Relaxed structures: Fm-3m Al(111) on Cmcm CrB(111)

17 cells of Al(111) on 7 of CrB(111), with [1-43] along [5-1-4]; the film is strained by +1.3% and −1.9% in the plane and +0.4% along its normal. The learned potential PET-MAD placed the film on the substrate, for up to three pairs of terminations. DFT then relaxed up to 6 Å on each side of the interface, with the rest of the substrate held and the rest of the film rigid, and the same atoms of each slab alone.

The interface (Al102B84Cr84), relaxed in r2SCAN+rVV10:
270
Lattice="-9.2351 4.0279 0 -1.0194 -12.0838 0 0 0 38.4" pbc="T T F"
B -4.623 -8.749 7.238
B -9.755 -4.721 7.238
B -5.651 -4.721 7.238
B -1.548 -4.721 7.238
B -6.679 -0.693 7.238
B -2.576 -0.693 7.238
B -7.707 3.335 7.238
Cr -6.716 -8.205 7.551
Cr -2.612 -8.205 7.551
Cr -7.744 -4.177 7.551
Cr -3.64 -4.177 7.551
Cr -8.772 -0.149 7.551
Cr -4.668 -0.149 7.551
Cr -0.565 -0.149 7.551
B -5.669 -10.036 7.706
B -1.566 -10.036 7.706
B -6.697 -6.008 7.706
B -2.594 -6.008 7.706
B -7.725 -1.98 7.706
B -3.622 -1.98 7.706
B -8.754 2.048 7.706
Cr -3.624 -10.697 7.835
Cr -8.756 -6.669 7.835
Cr -4.652 -6.669 7.835
Cr -9.784 -2.641 7.835
Cr -5.68 -2.641 7.835
Cr -1.576 -2.641 7.835
Cr -6.708 1.387 7.835
B -6.654 -9.392 9.196
B -2.551 -9.392 9.196
B -7.682 -5.365 9.196
B -3.579 -5.364 9.196
B -8.711 -1.337 9.196
B -4.607 -1.337 9.196
B -0.503 -1.337 9.196
Cr -4.63 -8.76 9.392
Cr -9.762 -4.732 9.392
Cr -5.658 -4.732 9.392
Cr -1.554 -4.732 9.392
Cr -6.686 -0.704 9.392
Cr -2.583 -0.704 9.392
Cr -7.714 3.324 9.392
Cr -1.539 -11.229 9.716
Cr -6.671 -7.201 9.716
Cr -2.567 -7.201 9.716
Cr -7.699 -3.173 9.716
Cr -3.595 -3.173 9.716
Cr -8.727 0.855 9.716
Cr -4.623 0.855 9.716
B -3.6 -10.609 9.912
B -8.731 -6.581 9.912
B -4.628 -6.581 9.912
B -9.759 -2.553 9.912
B -5.656 -2.553 9.912
B -1.552 -2.553 9.912
B -6.684 1.475 9.912
B -4.62 -9.896 11.169
B -9.752 -5.868 11.169
B -5.648 -5.868 11.169
B -1.545 -5.868 11.169
B -6.676 -1.84 11.169
B -2.573 -1.84 11.169
B -7.704 2.188 11.169
Cr -6.672 -9.288 11.327
Cr -2.569 -9.288 11.327
Cr -7.7 -5.26 11.327
Cr -3.597 -5.26 11.327
Cr -8.728 -1.232 11.327
Cr -4.625 -1.232 11.327
Cr -0.521 -1.232 11.327
Cr -8.727 -7.716 11.728
Cr -4.624 -7.716 11.728
Cr -9.756 -3.688 11.728
Cr -5.652 -3.688 11.728
Cr -1.548 -3.688 11.728
Cr -6.68 0.34 11.728
Cr -2.576 0.34 11.728
B -1.544 -11.138 11.887
B -6.676 -7.11 11.887
B -2.572 -7.11 11.887
B -7.704 -3.083 11.887
B -3.6 -3.083 11.887
B -8.732 0.945 11.887
B -4.628 0.946 11.887
B -2.568 -10.417 13.138
B -7.699 -6.389 13.138
B -3.596 -6.389 13.138
B -8.727 -2.361 13.138
B -4.624 -2.361 13.138
B -0.52 -2.361 13.138
B -5.652 1.667 13.138
Cr -4.62 -9.811 13.298
Cr -9.751 -5.783 13.298
Cr -5.648 -5.783 13.298
Cr -1.544 -5.783 13.298
Cr -6.676 -1.755 13.298
Cr -2.572 -1.755 13.298
Cr -7.704 2.273 13.298
Cr -6.682 -8.225 13.729
Cr -2.581 -8.23 13.725
Cr -7.706 -4.2 13.729
Cr -3.607 -4.199 13.742
Cr -8.74 -0.173 13.711
Cr -4.63 -0.174 13.726
Cr -0.53 -0.172 13.736
B -8.731 -7.622 13.877
B -4.628 -7.623 13.88
B -9.758 -3.6 13.867
B -5.649 -3.6 13.882
B -1.554 -3.595 13.884
B -6.684 0.431 13.854
B -2.573 0.427 13.882
B -9.748 -6.897 15.144
B -5.644 -6.894 15.143
B -1.548 -6.905 15.112
B -6.662 -2.87 15.14
B -7.708 1.153 15.099
B -3.592 1.156 15.131
B -2.566 -2.87 15.157
Cr -2.567 -10.326 15.296
Cr -7.701 -6.301 15.304
Cr -3.593 -6.303 15.299
Cr -8.722 -2.266 15.268
Cr -4.619 -2.28 15.31
Cr -0.523 -2.269 15.298
Cr -5.646 1.754 15.268
Cr -6.666 -0.697 15.633
Cr -4.62 -8.752 15.696
Cr -9.747 -4.723 15.675
Cr -5.633 -4.717 15.715
Cr -1.536 -4.721 15.711
Cr -2.563 -0.696 15.716
Cr -7.695 3.34 15.688
B -7.698 -4.093 15.848
B -8.751 -0.078 15.842
B -4.622 -0.078 15.849
B -6.685 -8.124 15.859
B -2.585 -8.138 15.868
B -3.594 -4.1 15.889
B -0.523 -0.068 15.873
B -8.722 -3.407 17.133
Cr -7.681 1.244 17.142
B -3.584 -7.446 17.238
Cr -1.508 -6.803 17.173
B -0.49 -3.408 17.243
B -5.633 0.619 17.176
B -1.545 0.594 17.189
Cr -3.563 1.238 17.244
B -7.677 -7.444 17.26
Cr -9.718 -6.808 17.28
Cr -5.638 -6.835 17.263
B -4.598 -3.433 17.262
Cr -6.639 -2.788 17.301
Cr -2.535 -2.802 17.3
Cr -6.675 -9.345 17.513
Cr -7.701 -5.239 17.543
Cr -2.568 -9.283 17.618
Cr -3.537 -5.287 17.58
Cr -8.686 -1.242 17.555
Cr -4.661 -1.224 17.571
Cr -0.455 -1.212 17.58
B -6.703 -0.614 17.671
B -8.689 -8.726 17.837
B -4.666 -8.704 17.831
B -5.633 -4.744 17.848
B -9.764 -4.647 17.775
B -1.507 -4.691 17.901
B -2.586 -0.709 17.873
Al -8.524 -3.203 19.335
Al -1.919 0.742 19.434
Al -4.813 1.094 19.45
Al -6.466 -8.182 19.617
Al -2.095 -6.598 19.57
Al -7.47 1.799 19.559
Al -1.096 -9.342 19.744
Al -9.513 -7.842 19.712
Al -4.775 -6.081 19.652
Al -2.892 -4 19.671
Al -5.719 -3.518 19.668
Al -6.67 -1.105 19.692
Al -3.786 -8.817 19.847
Al -1.137 -1.936 19.797
Al -3.758 -1.447 19.818
Al -9.363 -0.438 19.797
Al -7.543 -5.75 19.921
Al -5.425 -9.316 21.946
Al -8.191 -8.821 21.927
Al -0.737 -7.625 21.884
Al -3.478 0.22 21.915
Al -6.244 0.654 21.88
Al -2.63 -9.784 22.043
Al -3.51 -7.15 21.965
Al -6.276 -6.709 22.03
Al -9.116 -6.233 22.036
Al -1.692 -5.05 21.965
Al -4.46 -4.549 21.963
Al -7.232 -4.059 21.972
Al -2.587 -2.435 22.046
Al -5.362 -1.961 22.006
Al -8.151 -1.486 22.002
Al -0.732 -0.288 21.979
Al -9.006 1.136 21.982
Al -1.393 -10.79 24.268
Al -4.169 -10.316 24.268
Al -2.299 -8.184 24.268
Al -5.075 -7.71 24.268
Al -7.851 -7.236 24.268
Al -3.206 -5.578 24.268
Al -5.982 -5.104 24.268
Al -8.758 -4.63 24.268
Al -1.336 -3.445 24.268
Al -4.112 -2.971 24.268
Al -6.888 -2.497 24.268
Al -9.665 -2.024 24.268
Al -2.243 -0.839 24.268
Al -5.019 -0.365 24.268
Al -7.795 0.109 24.268
Al -5.925 2.241 24.268
Al -8.702 2.715 24.268
Al -1.071 -9.211 26.575
Al -3.848 -8.737 26.575
Al -6.624 -8.263 26.575
Al -9.4 -7.789 26.575
Al -1.978 -6.604 26.575
Al -4.754 -6.13 26.575
Al -7.53 -5.657 26.575
Al -2.885 -3.998 26.575
Al -5.661 -3.524 26.575
Al -8.437 -3.05 26.575
Al -1.015 -1.866 26.575
Al -3.791 -1.392 26.575
Al -6.567 -0.918 26.575
Al -9.344 -0.444 26.575
Al -1.922 0.741 26.575
Al -4.698 1.215 26.575
Al -7.474 1.688 26.575
Al -2.597 -9.765 28.876
Al -5.373 -9.292 28.876
Al -8.149 -8.818 28.876
Al -0.727 -7.633 28.876
Al -3.503 -7.159 28.876
Al -6.279 -6.685 28.876
Al -9.055 -6.211 28.876
Al -1.634 -5.027 28.876
Al -4.41 -4.553 28.876
Al -7.186 -4.079 28.876
Al -2.54 -2.42 28.876
Al -5.316 -1.946 28.876
Al -8.092 -1.473 28.876
Al -0.671 -0.288 28.876
Al -3.447 0.186 28.876
Al -6.223 0.66 28.876
Al -8.999 1.134 28.876
Al -1.362 -10.795 31.199
Al -4.138 -10.321 31.199
Al -2.269 -8.189 31.199
Al -5.045 -7.715 31.199
Al -7.821 -7.241 31.199
Al -3.175 -5.582 31.199
Al -5.951 -5.108 31.199
Al -8.727 -4.635 31.199
Al -1.306 -3.45 31.199
Al -4.082 -2.976 31.199
Al -6.858 -2.502 31.199
Al -9.634 -2.028 31.199
Al -2.212 -0.844 31.199
Al -4.988 -0.37 31.199
Al -7.764 0.104 31.199
Al -5.895 2.237 31.199
Al -8.671 2.71 31.199

The strained slab of Fm-3m Al(111) alone (Al102), relaxed in r2SCAN+rVV10:
102
Lattice="-9.2351 4.0279 0 -1.0194 -12.0838 0 0 0 25.6" pbc="T T F"
Al -1.103 -9.213 7.005
Al -3.88 -8.739 7.005
Al -6.656 -8.265 7.005
Al -9.432 -7.791 7.005
Al -2.01 -6.607 7.005
Al -4.786 -6.133 7.005
Al -7.562 -5.659 7.005
Al -2.917 -4 7.005
Al -5.693 -3.527 7.005
Al -8.469 -3.053 7.005
Al -1.047 -1.868 7.005
Al -3.823 -1.394 7.005
Al -6.599 -0.92 7.005
Al -9.376 -0.446 7.005
Al -1.954 0.738 7.005
Al -4.73 1.212 7.005
Al -7.506 1.686 7.005
Al -2.647 -9.755 9.362
Al -5.424 -9.281 9.362
Al -8.2 -8.807 9.362
Al -0.778 -7.622 9.362
Al -3.554 -7.148 9.362
Al -6.33 -6.674 9.362
Al -9.107 -6.201 9.362
Al -1.684 -5.016 9.362
Al -4.461 -4.542 9.362
Al -7.237 -4.068 9.362
Al -2.591 -2.41 9.362
Al -5.367 -1.936 9.362
Al -8.143 -1.462 9.362
Al -0.721 -0.277 9.362
Al -3.498 0.197 9.362
Al -6.274 0.671 9.362
Al -9.05 1.145 9.362
Al -1.395 -10.785 11.647
Al -4.171 -10.311 11.647
Al -2.302 -8.179 11.647
Al -5.078 -7.705 11.647
Al -7.854 -7.231 11.647
Al -3.208 -5.573 11.647
Al -5.985 -5.099 11.647
Al -8.761 -4.625 11.647
Al -1.339 -3.44 11.647
Al -4.115 -2.966 11.647
Al -6.891 -2.492 11.647
Al -9.667 -2.019 11.647
Al -2.245 -0.834 11.647
Al -5.022 -0.36 11.647
Al -7.798 0.114 11.647
Al -5.928 2.246 11.647
Al -8.704 2.72 11.647
Al -1.074 -9.206 13.954
Al -3.85 -8.732 13.954
Al -6.627 -8.258 13.954
Al -9.403 -7.784 13.954
Al -1.981 -6.599 13.954
Al -4.757 -6.126 13.954
Al -7.533 -5.652 13.954
Al -2.887 -3.993 13.954
Al -5.664 -3.519 13.954
Al -8.44 -3.045 13.954
Al -1.018 -1.861 13.954
Al -3.794 -1.387 13.954
Al -6.57 -0.913 13.954
Al -9.346 -0.439 13.954
Al -1.925 0.746 13.954
Al -4.701 1.22 13.954
Al -7.477 1.693 13.954
Al -2.599 -9.761 16.254
Al -5.376 -9.287 16.254
Al -8.152 -8.813 16.254
Al -0.73 -7.628 16.254
Al -3.506 -7.154 16.254
Al -6.282 -6.68 16.254
Al -9.058 -6.206 16.254
Al -1.636 -5.022 16.254
Al -4.413 -4.548 16.254
Al -7.189 -4.074 16.254
Al -2.543 -2.415 16.254
Al -5.319 -1.942 16.254
Al -8.095 -1.468 16.254
Al -0.673 -0.283 16.254
Al -3.45 0.191 16.254
Al -6.226 0.665 16.254
Al -9.002 1.139 16.254
Al -1.365 -10.79 18.578
Al -4.141 -10.316 18.578
Al -2.271 -8.184 18.578
Al -5.048 -7.71 18.578
Al -7.824 -7.236 18.578
Al -3.178 -5.577 18.578
Al -5.954 -5.103 18.578
Al -8.73 -4.63 18.578
Al -1.308 -3.445 18.578
Al -4.085 -2.971 18.578
Al -6.861 -2.497 18.578
Al -9.637 -2.023 18.578
Al -2.215 -0.839 18.578
Al -4.991 -0.365 18.578
Al -7.767 0.109 18.578
Al -5.898 2.242 18.578
Al -8.674 2.715 18.578
